Relaxed point defects in La10Bi8O27 (P1)

Each is one defect in a periodic cell, named by the atoms that it adds and removes. Nearby atoms may have rearranged, and its site needn't be the most stable one. Unless it was free, the lattice is the bulk crystal's, which may come from another functional.

N in place of one O atom (Bi16La20NO53, charge +1), loosely relaxed in r2SCAN:
90
Lattice="-6.1621 10.194 0.0007 -6.1591 3.0633 9.7539 10.2823 10.1937 -0.0008" pbc="T T T"
O -2.088 7.994 0.528
O 6.201 7.923 0.642
O 6.12 14.356 0.638
O 2.043 7.839 0.748
O 2.115 14.381 0.737
O 4.071 18.072 0.702
O -0.006 4.146 0.758
O -0.022 11.337 0.815
O -4.104 11.352 0.783
O 4.122 11.387 0.845
O -2.126 14.348 0.789
O 8.186 11.427 0.891
O -3.982 6.547 2.35
O -0.214 6.56 2.388
O -6.173 10.4 2.438
O -2.059 10.432 2.423
O 2.02 10.371 2.441
O -1.866 16.704 2.496
O 1.937 16.718 2.517
O 6.168 10.473 2.565
Bi 6.184 14.716 2.667
Bi -0.019 4.557 2.772
Bi -2.124 14.696 2.814
Bi 2.11 14.692 2.772
La -2.082 8.052 2.95
Bi -0.016 11.098 2.939
Bi -4.108 11.152 2.935
La 2.038 7.867 3.037
Bi 8.25 11.145 3.009
Bi 4.062 11.151 3.004
La 4.128 18.103 3.011
La 0.006 18.237 3.032
O -4.152 15.131 3.149
O 4.16 14.903 3.168
O 4.054 9.143 3.743
O -0.006 9.144 3.834
O -4.133 9.174 3.766
O 2.108 19.356 3.799
O -2.106 7.415 5.357
O 2.051 7.434 5.447
O -6.078 7.477 5.408
O -0.035 17.86 5.425
O 3.964 11.481 6.083
O -3.923 11.676 6.093
Bi -0.007 15.805 6.092
Bi -2.114 5.423 6.244
Bi -4.043 15.627 6.221
Bi 4.154 15.683 6.209
La -2.075 19.036 6.237
La -0.045 8.477 6.275
La -4.083 8.78 6.253
La 2.089 18.848 6.261
Bi 2.001 11.99 6.547
Bi -6.133 12.105 6.518
Bi 0 22.307 6.51
Bi -1.941 11.93 6.639
O -6.163 16.247 6.748
O 2.12 16.443 6.683
O -2.054 16.453 6.722
O -4.121 6.213 6.812
O -6.273 10.04 6.836
O 1.752 9.962 6.945
O 0.184 20.263 6.866
O -1.889 9.85 6.98
O -8.218 12.709 7.005
O -0.395 13.934 7.508
N 0.032 15.234 8.202
O -6.187 5.176 8.372
O -4.08 15.359 8.378
O -8.23 15.501 8.377
O -4.15 8.633 8.606
O -10.512 12.283 8.58
O -5.945 12.264 8.594
O 2.127 12.275 8.603
O -2.066 18.847 8.567
O -0.002 8.477 8.723
O -8.205 8.564 8.656
O -2.152 12.085 8.708
La -6.144 16.443 9.248
La -2.062 16.531 9.177
La 2.071 16.483 9.166
La -4.14 6.347 9.255
La 0.001 20.041 9.437
La -2.029 9.739 9.537
La -6.173 9.848 9.465
La -8.242 13.235 9.47
La -4.149 19.988 9.514
La -0.008 13.248 9.75
La 4.088 13.247 9.745
La -4.063 13.198 9.752

N in place of one O atom (Bi16La20NO53, charge +3), loosely relaxed in r2SCAN:
90
Lattice="-6.1621 10.194 0.0007 -6.1591 3.0633 9.7539 10.2823 10.1937 -0.0008" pbc="T T T"
La 2.093 10.152 0.024
O -2.075 8.003 0.531
O 6.215 7.976 0.59
O 6.134 14.305 0.636
O 3.941 18.05 0.72
O -0.032 4.147 0.771
O 2.061 7.856 0.778
O -4.112 11.334 0.773
O -0.02 11.349 0.845
O 4.121 11.421 0.807
O 8.13 11.436 0.79
O -2.145 14.362 0.781
O 2.074 14.53 0.752
O -3.943 6.546 2.288
O -0.182 6.573 2.394
O -6.221 10.386 2.392
O -2.056 10.417 2.458
O 2.046 10.375 2.459
O 6.152 10.456 2.457
O -1.881 16.728 2.453
Bi 6.195 14.731 2.665
Bi -0.011 4.575 2.795
Bi 2.156 14.57 2.814
Bi -2.118 14.721 2.805
Bi -4.139 11.114 2.926
Bi 8.222 11.134 2.935
La 2.073 7.839 3.049
La -2.077 8.043 2.961
Bi -0.009 11.081 2.972
Bi 4.077 11.153 2.987
O 4.173 15.084 3.049
O 1.755 16.57 2.956
La 4.086 18.059 3.024
La -0.016 18.26 2.978
O -4.145 15.135 3.198
O -4.181 9.124 3.725
O 4.069 9.154 3.756
O 2.074 19.368 3.801
O 0.036 9.114 3.864
O -2.092 7.383 5.364
O -0.07 17.821 5.417
O -6.121 7.467 5.455
O -3.871 17.487 5.627
Bi 0.343 15.819 5.697
O 3.953 11.479 6.003
O -3.971 11.464 6.058
Bi -2.132 5.397 6.231
La -4.095 8.798 6.238
Bi 4.193 15.674 6.223
La -2.037 19.137 6.237
La -0.02 8.433 6.272
Bi -4.119 15.512 6.313
La 2.097 18.899 6.263
Bi 1.984 11.968 6.449
Bi -6.137 12.105 6.53
Bi 0.014 22.337 6.537
Bi -2 11.867 6.557
O -6.158 16.184 6.713
O -4.124 6.19 6.806
O -6.309 10.045 6.848
O 2.088 16.404 6.759
O 0.18 20.274 6.822
O 1.773 9.943 6.903
O -1.848 9.81 6.956
O -8.22 12.651 7.039
O -1.765 15.981 6.956
O -0.46 13.997 7.381
N -0.517 15.387 7.646
O -6.197 5.211 8.375
O -4.112 15.431 8.447
O -8.232 15.505 8.367
O 2.081 12.323 8.494
O -2.062 18.849 8.546
O -4.149 8.646 8.606
O -2.18 12.104 8.63
O -10.534 12.241 8.607
O -5.917 12.274 8.601
O -0.01 8.477 8.693
O -8.215 8.594 8.668
La 2.133 16.573 9.241
La -4.137 6.345 9.262
La -6.197 16.465 9.287
La -2.161 16.639 9.309
La -4.176 20.015 9.423
La -2.061 9.745 9.504
La -6.154 9.881 9.48
La -8.241 13.244 9.508
La 0.032 20.059 9.45
La -0.058 13.239 9.666
La 4.051 13.236 9.728

N in place of one O atom (Bi16La20NO53, charge +2, atomic moments summing to 0.8 μB), loosely relaxed in r2SCAN:
90
Lattice="-6.1621 10.194 0.0007 -6.1591 3.0633 9.7539 10.2823 10.1937 -0.0008" pbc="T T T"
La 2.11 10.153 0.001
La 6.152 10.158 0.059
O -2.09 8.005 0.536
O 6.179 7.93 0.643
O 6.122 14.325 0.627
O 2.086 7.853 0.74
O 2.125 14.384 0.736
O 4.064 18.079 0.71
O -0.013 4.144 0.769
O -0.017 11.343 0.816
O -4.105 11.36 0.782
O 4.145 11.407 0.837
O -2.139 14.374 0.761
O 8.17 11.437 0.885
O -3.985 6.535 2.341
O -0.191 6.58 2.375
O -6.184 10.403 2.436
O -2.055 10.428 2.427
O 2.031 10.38 2.439
O -1.855 16.694 2.521
O 1.926 16.712 2.533
O 6.169 10.466 2.564
Bi 6.187 14.706 2.663
Bi -0.019 4.579 2.784
Bi -2.131 14.681 2.792
Bi 2.108 14.686 2.776
Bi -4.109 11.143 2.936
Bi -0.013 11.098 2.942
La 2.052 7.869 3.036
La -2.08 8.051 2.953
Bi 8.254 11.144 3.01
Bi 4.063 11.156 3.011
La 4.118 18.105 3.014
La 0.002 18.246 3.026
O 4.16 14.878 3.159
O -4.151 15.125 3.163
O 0.005 9.143 3.841
O -4.143 9.155 3.751
O 4.056 9.151 3.753
O 2.103 19.361 3.811
O -2.107 7.407 5.365
O -6.13 7.472 5.434
O -0.047 17.903 5.412
O 2.09 7.428 5.463
Bi -0.027 15.88 5.957
O -3.954 11.514 6.053
O 3.954 11.481 6.064
Bi -2.12 5.416 6.23
La -4.105 8.78 6.243
Bi -4.028 15.633 6.238
Bi 4.112 15.682 6.223
La -0.033 8.46 6.273
La 2.082 18.88 6.282
La -2.09 19.077 6.251
Bi 1.997 11.971 6.547
Bi -6.136 12.113 6.526
Bi 0.003 22.317 6.525
Bi -1.99 11.87 6.574
O -6.147 16.229 6.735
O 2.027 16.441 6.73
O -4.145 6.171 6.787
O -6.295 10.05 6.843
O -1.996 16.44 6.776
O 0.163 20.268 6.888
O -1.876 9.828 6.99
O 1.763 9.946 6.954
O -8.218 12.663 7.017
O -0.2 13.885 7.503
N 0.055 15.125 8.042
O -6.214 5.203 8.38
O -4.062 15.389 8.391
O -8.233 15.502 8.363
O -4.158 8.636 8.599
O -2.139 12.151 8.635
O -10.516 12.291 8.593
O -5.924 12.272 8.599
O 2.116 12.272 8.604
O -2.084 18.855 8.59
O 0.004 8.476 8.725
O -8.189 8.582 8.682
La -4.14 6.345 9.241
La -6.156 16.446 9.241
La 2.118 16.543 9.228
La -2.104 16.588 9.234
La -2.041 9.743 9.533
La -6.158 9.868 9.469
La -8.24 13.241 9.486
La -4.152 19.988 9.513
La 0.006 20.068 9.458
La 4.081 13.251 9.749

N in place of one O atom (Bi16La20NO53, atomic moments summing to 0.9 μB), loosely relaxed in r2SCAN:
90
Lattice="-6.1621 10.194 0.0007 -6.1591 3.0633 9.7539 10.2823 10.1937 -0.0008" pbc="T T T"
O -1.998 7.979 0.639
O 6.073 7.978 0.559
O 4.2 18.097 0.631
O 0.003 4.322 0.707
O 1.985 7.915 0.668
O 8.21 11.302 0.701
O -2.076 14.462 0.682
O 4.099 11.329 0.804
O -4.1 11.363 0.783
O 2.068 14.308 0.84
O 6.115 14.344 0.809
O -0.017 11.412 0.881
O -3.941 6.57 2.412
O 4.135 6.661 2.38
O -6.193 10.373 2.368
O 2.049 10.401 2.44
O 6.138 10.428 2.391
O 1.905 16.811 2.36
O -0.063 6.646 2.48
O -2.029 10.461 2.487
Bi 0.043 4.574 2.796
Bi -2.106 14.786 2.762
Bi 2.054 14.816 2.826
Bi 6.145 14.764 2.817
Bi -4.172 11.144 2.949
Bi 4.117 11.147 2.932
Bi 8.228 11.127 2.863
La -0.041 18.258 2.943
La 2.043 7.917 2.999
La -2.036 8.054 3.018
Bi 0.018 11.155 3.004
La 4.122 18.128 2.982
O 4.101 15.09 3.193
N -4.105 14.624 3.392
O -4.144 9.127 3.736
O 2.054 19.37 3.784
O 0.036 9.21 3.881
O 4.081 9.213 3.861
O 2.06 7.329 5.397
O -6.174 7.512 5.425
O -2.074 7.472 5.424
O -0.031 17.588 5.35
O -8.254 12.199 5.915
O -4.141 11.328 5.995
La -4.143 8.786 6.228
Bi -4.133 15.554 6.244
La -2.07 18.705 6.249
La 2.009 18.807 6.228
Bi -2.102 5.485 6.255
La 0.041 8.568 6.278
Bi 0.003 15.591 6.264
Bi 4.142 15.666 6.282
Bi -6.147 11.962 6.488
Bi 2.068 12.043 6.529
Bi -2.028 12.053 6.456
Bi -0.077 22.215 6.495
O -4.098 6.233 6.83
O 2.076 9.928 6.834
O -6.186 16.338 6.783
O -2.073 16.27 6.785
O 2.047 16.367 6.784
O -0.138 20.148 6.845
O -1.793 10.02 6.866
O -6.371 9.953 6.977
O 0.055 12.789 6.953
O 4.12 12.905 6.957
O -6.164 5.337 8.438
O -8.219 15.399 8.392
O -4.138 15.394 8.444
O -0.002 15.504 8.399
O -10.079 12.229 8.549
O -2.296 12.3 8.51
O -6.143 12.372 8.547
O -8.338 8.59 8.635
O -4.088 8.683 8.579
O 2.107 12.115 8.639
O -2.09 18.749 8.626
O 0.088 8.566 8.66
La -4.12 6.413 9.295
La -6.166 16.523 9.276
La -2.08 16.505 9.287
La 2.064 16.533 9.273
La -6.197 9.821 9.524
La -2.064 9.84 9.48
La 0.004 13.216 9.465
La 4.149 13.228 9.513
La -4.097 20.009 9.466
La 0.028 20.016 9.494
La -8.22 13.297 9.72
La -4.141 13.265 9.727

One interstitial Cl atom (Bi16ClLa20O54, charge -1), loosely relaxed in r2SCAN:
91
Lattice="-6.1621 10.194 0.0007 -6.1591 3.0633 9.7539 10.2823 10.1937 -0.0008" pbc="T T T"
La -6.173 10.194 0.035
La 2.073 10.183 0.023
O -2.076 8.093 0.468
O 6.145 7.924 0.573
O -2.217 14.499 0.589
O 2.047 7.836 0.724
O 2.163 14.468 0.657
O 4.108 18.062 0.743
O 0.06 4.099 0.808
O -4.086 11.405 0.793
O -0.031 11.383 0.847
O 4.154 11.362 0.81
O 6.117 14.398 0.809
O 8.156 11.354 0.864
O -0.359 6.596 2.235
O -3.837 6.66 2.281
O 2.072 10.351 2.447
O 6.17 10.3 2.466
O -6.21 10.41 2.469
O -2.074 10.492 2.478
O -1.951 16.617 2.485
O 1.947 16.649 2.511
Bi -2.467 14.628 2.65
Bi 2.416 14.656 2.712
Bi -0.171 4.637 2.777
Bi -3.956 4.684 2.79
La -2.071 8.133 2.934
La 2.041 7.819 3.024
Bi 0.022 11.051 2.979
Bi 4.138 11.054 2.978
Bi 8.174 11.052 2.984
Bi -4.143 11.161 2.96
La 4.129 18.046 3.028
La -0.011 18.079 2.988
O 1.76 5.189 3.268
O 4.378 15.358 3.282
O 4.078 9.045 3.708
O -4.17 9.163 3.721
O 0.031 9.05 3.815
Cl -0.048 14.058 3.811
O 2.078 19.268 3.798
O -2.111 7.452 5.374
O -0.041 17.672 5.438
O -6.126 7.45 5.482
O 2.106 7.443 5.489
O -4.114 11.304 5.998
O 4.107 11.268 5.955
Bi -2.078 5.449 6.231
La -4.116 8.876 6.202
Bi 4.111 15.648 6.247
La -2.043 19.033 6.224
La -0.009 8.549 6.266
Bi -4.058 15.653 6.284
La 2.047 18.766 6.276
Bi -0.02 15.683 6.364
Bi -2.046 12.034 6.508
Bi 2.052 12.048 6.523
Bi -6.163 12.094 6.471
Bi -0.018 22.264 6.47
O -4.13 6.087 6.75
O -6.454 10.056 6.844
O -6.14 16.32 6.779
O 2.076 16.385 6.845
O -1.825 9.979 6.899
O 1.799 10.001 6.902
O -2.063 16.394 6.87
O 0.273 20.233 6.881
O -8.234 12.78 7.014
O 0.002 12.671 7.127
O -6.191 5.175 8.407
O -4.115 15.39 8.439
O -8.206 15.551 8.36
O -4.201 8.664 8.523
O -10.545 12.287 8.543
O -5.919 12.297 8.548
O 0.024 15.503 8.518
O -2.306 12.232 8.581
O 2.315 12.242 8.599
O -2.013 18.884 8.576
O 0.012 8.528 8.684
O -8.21 8.559 8.73
La -4.16 6.364 9.168
La -6.147 16.524 9.286
La 2.072 16.506 9.3
La -2.029 16.561 9.262
La -6.208 9.905 9.422
La -8.246 13.29 9.427
La 0.021 20.082 9.446
La -2.056 9.807 9.456
La -0.019 13.204 9.508
La -4.112 20.021 9.456

One interstitial Cl atom (Bi16ClLa20O54, charge +1), loosely relaxed in r2SCAN:
91
Lattice="-6.1621 10.194 0.0007 -6.1591 3.0633 9.7539 10.2823 10.1937 -0.0008" pbc="T T T"
O -2.127 7.942 0.542
O 4.089 18.073 0.642
O 1.916 7.845 0.695
O 6.518 8.073 0.668
O -4.103 11.316 0.7
O -0.032 11.329 0.708
O 2.013 14.523 0.726
O 6.202 14.467 0.708
O 0.077 4.137 0.831
O 4.145 11.405 0.778
O 8.222 11.414 0.824
O -2.103 14.376 0.798
O 4.286 6.807 2.204
O -2.079 10.377 2.303
O -0.239 6.536 2.439
O -6.191 10.351 2.352
O 2.046 10.367 2.37
O -4.1 6.595 2.458
O 6.206 10.529 2.483
O 2.031 16.762 2.614
Bi 6.187 14.755 2.739
Bi 0.162 4.572 2.842
Bi -4.119 11.115 2.839
Bi -0.016 11.096 2.849
Bi 2.068 14.723 2.776
Bi -1.939 15.003 2.759
La -2.099 8.047 2.941
Bi 4.075 11.164 2.934
Bi 8.274 11.178 2.947
La 2.059 7.93 3.001
La 4.102 18.149 2.97
La 0.062 18.325 2.999
O 2.176 5.139 3.108
O 4.136 14.519 3.066
O -4.146 9.188 3.815
O -0.017 9.15 3.783
O 4.102 9.17 3.752
O 2.111 19.438 3.864
Cl -2.139 12.738 4.512
O -6.136 7.339 5.362
O -2.112 7.426 5.38
O -0.013 17.659 5.399
O 2.07 7.489 5.46
O 4.073 11.322 6.128
Bi -2.065 5.405 6.234
La -4.15 8.542 6.205
La -0.035 8.541 6.218
Bi 4.104 15.575 6.243
La 2.096 18.756 6.248
La -2.049 18.97 6.206
Bi -4.056 15.642 6.276
Bi -0.017 15.659 6.261
Bi 2.074 11.997 6.416
Bi 0.007 22.205 6.416
Bi -6.137 12.064 6.541
O -2.122 10.05 6.735
O -4.137 6.112 6.77
O -6.171 9.969 6.782
O -6.184 16.326 6.757
O 2.089 16.343 6.775
O -2.031 16.371 6.808
O 0.265 20.182 6.837
O 1.744 10.006 6.905
O -8.136 12.727 6.858
Bi -2.046 12.061 6.972
O -0.184 12.847 7.002
O -3.874 12.919 7.05
O -6.164 5.211 8.39
O 2.226 12.393 8.448
O -8.229 15.481 8.364
O -4.109 15.535 8.435
O 0.03 15.529 8.402
O -10.45 12.272 8.481
O -8.156 8.567 8.635
O -4.091 8.58 8.577
O -0.162 8.584 8.619
O -6.081 12.165 8.624
O -2.02 18.854 8.554
O -2.017 12.029 9.031
La -6.171 16.53 9.234
La -4.117 6.313 9.257
La 2.089 16.536 9.253
La -2.049 16.595 9.276
La -8.232 13.201 9.435
La 0.012 20.029 9.418
La -2.137 9.681 9.535
La -6.186 9.828 9.491
La -4.102 20.072 9.456
La 0.078 13.304 9.624
La -4.124 13.233 9.655
La 4.116 13.238 9.662

One interstitial Cl atom (Bi16ClLa20O54, atomic moments summing to 0.9 μB), loosely relaxed in r2SCAN:
91
Lattice="-6.1621 10.194 0.0007 -6.1591 3.0633 9.7539 10.2823 10.1937 -0.0008" pbc="T T T"
O -2.155 7.924 0.546
O 4.104 18.058 0.647
O 1.892 7.849 0.678
O 6.577 8.1 0.675
O -4.104 11.304 0.707
O -0.04 11.324 0.71
O 6.207 14.468 0.724
O 4.146 11.415 0.776
O 8.217 11.405 0.815
O -2.086 14.407 0.796
O 2.018 14.52 0.756
O 0.08 4.094 0.878
O 4.274 6.915 2.131
O -6.203 10.327 2.347
O -2.088 10.349 2.305
O -0.24 6.521 2.442
O 2.042 10.372 2.368
O -4.112 6.584 2.476
O 6.201 10.547 2.495
Bi -1.871 15.106 2.729
O 2.027 16.757 2.652
Bi -4.122 11.096 2.85
Bi 2.069 14.719 2.803
Bi 6.193 14.748 2.754
Bi 0.229 4.58 2.874
La -2.104 8.026 2.945
Bi -0.03 11.091 2.85
Bi 4.063 11.173 2.931
Bi 8.273 11.179 2.938
La 2.064 7.944 2.988
La 4.097 18.141 2.974
La 0.061 18.349 2.993
O 2.23 5.212 3.07
O 4.141 14.502 3.081
O -0.028 9.142 3.787
O -4.15 9.165 3.828
O 4.101 9.185 3.765
O 2.109 19.447 3.879
Cl -2.211 12.873 4.298
O -6.136 7.321 5.36
O -2.112 7.388 5.356
O -0.015 17.657 5.397
O 2.07 7.487 5.455
O 4.083 11.314 6.125
La -4.135 8.525 6.222
La -0.052 8.533 6.23
La -2.057 18.969 6.198
Bi -2.062 5.379 6.25
Bi -4.056 15.631 6.285
Bi -0.02 15.645 6.269
Bi 4.11 15.568 6.257
La 2.101 18.741 6.251
Bi 2.059 12.015 6.407
Bi 0.006 22.196 6.411
Bi -6.12 12.062 6.541
O -4.133 6.098 6.787
O -2.129 9.933 6.842
O -6.156 9.952 6.798
O -6.19 16.315 6.771
O 2.095 16.328 6.782
O -2.031 16.36 6.813
O 0.283 20.177 6.847
O 1.728 10.017 6.884
Bi -2.051 12.051 6.884
O -8.134 12.775 6.857
O -0.104 12.898 7.027
O -3.985 12.951 7.066
O -6.16 5.207 8.404
O 2.259 12.372 8.444
O -8.228 15.484 8.384
O -4.104 15.566 8.442
O 0.031 15.561 8.41
O -10.452 12.266 8.476
O -2.024 18.852 8.548
O -8.159 8.551 8.637
O -4.137 8.557 8.599
O -0.109 8.584 8.64
O -6.124 12.134 8.638
O -2.018 12.043 8.997
La -4.112 6.307 9.281
La -6.167 16.536 9.25
La 2.094 16.528 9.266
La -2.049 16.598 9.285
La -8.235 13.186 9.429
La 0.008 20.023 9.42
La -4.107 20.067 9.433
La -2.159 9.713 9.476
La -6.191 9.819 9.486
La -4.116 13.215 9.619
La 0.059 13.292 9.577
La 4.115 13.225 9.665

Sn in place of one La atom (Bi16La19O54Sn, charge +1), loosely relaxed in r2SCAN:
90
Lattice="-6.1621 10.194 0.0007 -6.1591 3.0633 9.7539 10.2823 10.1937 -0.0008" pbc="T T T"
La 2.066 10.2 -0.001
O -2.123 8.019 0.522
O 6.202 8.017 0.524
O 2.058 7.875 0.738
O 8.378 11.141 0.706
O -4.292 11.156 0.694
O 4.124 18.347 0.688
O 0.033 4.116 0.821
O -0.058 11.354 0.8
O 4.142 11.364 0.75
O -2.167 14.297 0.807
O 6.145 14.316 0.814
O 2.095 14.371 0.792
O -6.185 10.38 2.291
O -4.018 6.61 2.353
O -0.238 6.593 2.381
O 4.343 6.552 2.366
O -2.106 10.467 2.388
O 6.216 10.459 2.382
O 1.96 16.822 2.373
O 2.021 10.424 2.454
Bi 0.016 4.609 2.82
Bi -2.108 14.767 2.802
Bi 2.066 14.812 2.793
Bi 6.153 14.802 2.804
Bi -4.174 11.123 2.866
Bi -0.036 11.133 2.926
Bi 4.12 11.129 2.945
Bi 8.26 11.112 2.856
La 0.03 18.277 2.942
La 2.051 7.903 3.018
La -2.103 8.096 2.954
La 4.112 18.122 3.009
O 2.038 5.055 3.17
O 4.108 15.048 3.224
O 4.101 9.115 3.648
O -4.184 9.187 3.753
O -0.022 9.173 3.8
O 2.114 19.407 3.838
O -6.152 7.397 5.422
O -2.141 7.466 5.393
O -0.006 17.661 5.406
O 2.102 7.471 5.471
O 4.113 11.21 5.769
O -4.115 11.337 6.095
La -2.036 19.057 6.218
Bi -2.116 5.491 6.26
La 0 8.601 6.285
La -4.135 8.853 6.257
Bi 4.132 15.606 6.282
Bi -4.075 15.675 6.268
Bi -0.023 15.674 6.272
La 2.048 18.776 6.302
Bi -6.191 12.027 6.514
Bi -2.04 12.005 6.506
Bi 2.142 12.112 6.505
Bi -0.08 22.288 6.493
O -6.182 16.354 6.765
O -2.04 16.354 6.819
O -4.181 6.169 6.864
O -6.396 9.973 6.91
O -1.847 9.957 6.922
O 1.83 10.074 6.935
O 2.117 16.338 6.853
O 0.221 20.253 6.949
O -8.301 12.6 7.116
O 0.077 12.618 7.112
O -4.119 15.438 8.415
O -8.238 15.528 8.394
O 0.024 15.533 8.404
O -6.174 4.917 8.515
O -10.767 12.365 8.55
O -4.153 8.629 8.619
O -2.274 12.235 8.578
O -5.95 12.259 8.584
O 2.565 12.358 8.56
O -2.048 18.908 8.62
O -8.209 8.515 8.726
O 0.014 8.554 8.709
La -4.159 6.324 9.268
La -6.163 16.515 9.268
La 2.097 16.461 9.294
La -2.056 16.579 9.272
La -8.255 13.241 9.436
La -0.025 13.251 9.446
La -4.121 20.106 9.431
La 0.017 20.09 9.444
La -2.055 9.845 9.472
La -6.188 9.865 9.464
Sn -2.04 23.424 9.731

Sn in place of one La atom (Bi16La19O54Sn, charge -1), loosely relaxed in r2SCAN:
90
Lattice="-6.1621 10.194 0.0007 -6.1591 3.0633 9.7539 10.2823 10.1937 -0.0008" pbc="T T T"
La 2.045 10.227 0.041
La -0.046 0.025 0.073
O -2.072 8.033 0.551
O 6.037 8.16 0.616
O 0.048 4.232 0.74
O 2.044 7.898 0.743
O 4.183 11.289 0.822
O -4.099 11.385 0.798
O -0.046 11.375 0.772
O -2.123 14.425 0.761
O 2.089 14.356 0.825
O 6.082 14.4 0.807
O 4.153 18.065 0.79
O 8.384 11.661 1.054
O -0.177 6.553 2.44
O 1.85 16.791 2.429
O -3.912 6.537 2.464
O -6.177 10.348 2.54
O 2.059 10.445 2.489
O -2.07 10.466 2.485
O -1.866 16.747 2.51
O 6.224 10.551 2.567
Bi 0.003 4.539 2.759
Bi -2.086 14.733 2.792
Bi 6.119 14.733 2.818
Bi 2.054 14.79 2.826
La 2.047 7.922 3.036
La -2.057 8.076 2.97
Bi -4.117 11.143 3.01
Bi -0.011 11.148 3.018
Bi 4.114 11.185 3.035
La 0.009 18.336 2.987
Bi 8.267 11.164 3.094
La 4.127 18.085 3.073
O -4.124 15.034 3.192
O 4.089 15.142 3.209
O -4.131 9.125 3.738
O 0.024 9.128 3.703
O 4.093 9.174 3.73
O 2.09 19.336 3.882
O 2.031 7.519 5.426
O -2.086 7.556 5.412
O -0.033 17.699 5.39
O -6.125 7.444 5.483
O -0.041 11.328 5.66
O -4.004 11.348 5.759
O 4.016 11.365 5.757
La -4.11 8.854 6.245
Bi -4.143 15.728 6.248
Bi -0.072 15.759 6.224
La -2.075 19.053 6.249
Bi -2.052 5.57 6.251
La -0.019 8.842 6.278
Bi 4.154 15.642 6.255
La 2.057 18.771 6.311
Bi -2.043 11.993 6.474
Bi 2.069 11.99 6.5
Bi -6.159 12.078 6.5
Bi -0.01 22.27 6.535
O 2.084 16.313 6.696
O -2.138 16.441 6.75
O -4.095 6.204 6.81
O -6.173 16.466 6.821
O -6.353 10.026 6.852
O 0.167 20.212 6.889
O 2.004 9.932 7.023
O -8.219 12.597 7.05
O -2.035 9.957 7.101
O -0.034 15.945 8.279
O -6.182 5.203 8.405
O -4.119 15.425 8.415
O -8.208 15.517 8.386
O -4.195 8.664 8.619
O 2.401 12.148 8.584
O -10.55 12.266 8.597
O -5.877 12.258 8.557
O -2.17 12.268 8.629
O -2.042 18.873 8.63
O -8.208 8.574 8.714
O 0.018 8.654 8.758
La -2.067 16.586 9.247
La -4.139 6.369 9.252
La 2.029 16.485 9.265
La -6.155 16.563 9.264
La -6.174 9.848 9.477
La -2.079 9.859 9.527
La -8.227 13.292 9.523
La 0.007 20.05 9.501
La -4.074 20.097 9.487
Sn -0.318 13.188 9.617

Sn in place of one La atom (Bi16La19O54Sn, atomic moments summing to 0.6 μB), loosely relaxed in r2SCAN:
90
Lattice="-6.1621 10.194 0.0007 -6.1591 3.0633 9.7539 10.2823 10.1937 -0.0008" pbc="T T T"
La 2.069 10.197 0.017
O -2.12 7.999 0.519
O 6.205 8.03 0.513
O 0.024 4.166 0.722
O 2.083 7.876 0.731
O 8.374 11.149 0.713
O -4.277 11.157 0.693
O 4.113 18.324 0.677
O -0.063 11.352 0.811
O 4.147 11.365 0.76
O -2.204 14.293 0.823
O 6.15 14.344 0.758
O 2.102 14.389 0.785
O -4.034 6.606 2.338
O -0.191 6.603 2.345
O -6.173 10.353 2.263
O -1.763 16.739 2.347
O -2.1 10.411 2.384
O 6.224 10.471 2.401
O 1.947 16.843 2.35
O 2.014 10.424 2.462
Bi -0.103 4.566 2.769
Bi -2.174 14.787 2.826
Bi 2.091 14.833 2.797
Bi 6.262 14.767 2.78
La -2.093 8.026 2.947
Bi -4.161 11.098 2.867
Bi -0.043 11.103 2.937
Bi 8.278 11.109 2.865
La 0.036 18.28 2.938
La 2.038 7.838 3.015
Bi 4.115 11.122 2.961
La 4.122 18.065 3.007
O 2.024 5.195 3.189
O 4.111 15.111 3.217
O 4.099 9.104 3.656
O -4.185 9.156 3.747
O -0.021 9.142 3.809
O 2.13 19.399 3.84
O -6.15 7.396 5.436
O -2.138 7.46 5.415
O -0.005 17.66 5.406
O 2.102 7.48 5.501
O 4.108 11.214 5.766
O -4.11 11.33 6.081
La -4.13 8.847 6.243
La -2.039 19.053 6.213
Bi -2.113 5.477 6.261
La -0.003 8.595 6.29
Bi 4.13 15.599 6.276
Bi -4.082 15.677 6.272
Bi -0.02 15.673 6.276
La 2.053 18.78 6.297
Bi -6.182 12.029 6.524
Bi -2.041 12.016 6.507
Bi 2.139 12.114 6.511
Bi -0.081 22.283 6.502
O -6.183 16.352 6.778
O -2.039 16.354 6.823
O -4.181 6.157 6.862
O -6.388 9.975 6.903
O -1.837 9.971 6.913
O 1.826 10.078 6.938
O 2.115 16.338 6.855
O 0.209 20.246 6.939
O -8.299 12.573 7.123
O 0.075 12.624 7.112
O -4.124 15.435 8.425
O -8.233 15.511 8.401
O 0.021 15.526 8.406
O -6.172 4.894 8.516
O -4.134 8.632 8.6
O -2.277 12.248 8.575
O -5.942 12.259 8.594
O -10.761 12.351 8.563
O 2.562 12.359 8.565
O -2.057 18.907 8.613
O -8.213 8.528 8.703
O -0.006 8.547 8.717
La -4.162 6.322 9.267
La -6.168 16.513 9.285
La 2.092 16.488 9.314
La -2.058 16.581 9.283
La -8.25 13.227 9.447
La -4.116 20.101 9.445
La -6.181 9.84 9.481
La -2.053 9.842 9.478
La -0.024 13.258 9.451
La 0.01 20.061 9.454
Sn -2.038 23.419 9.732
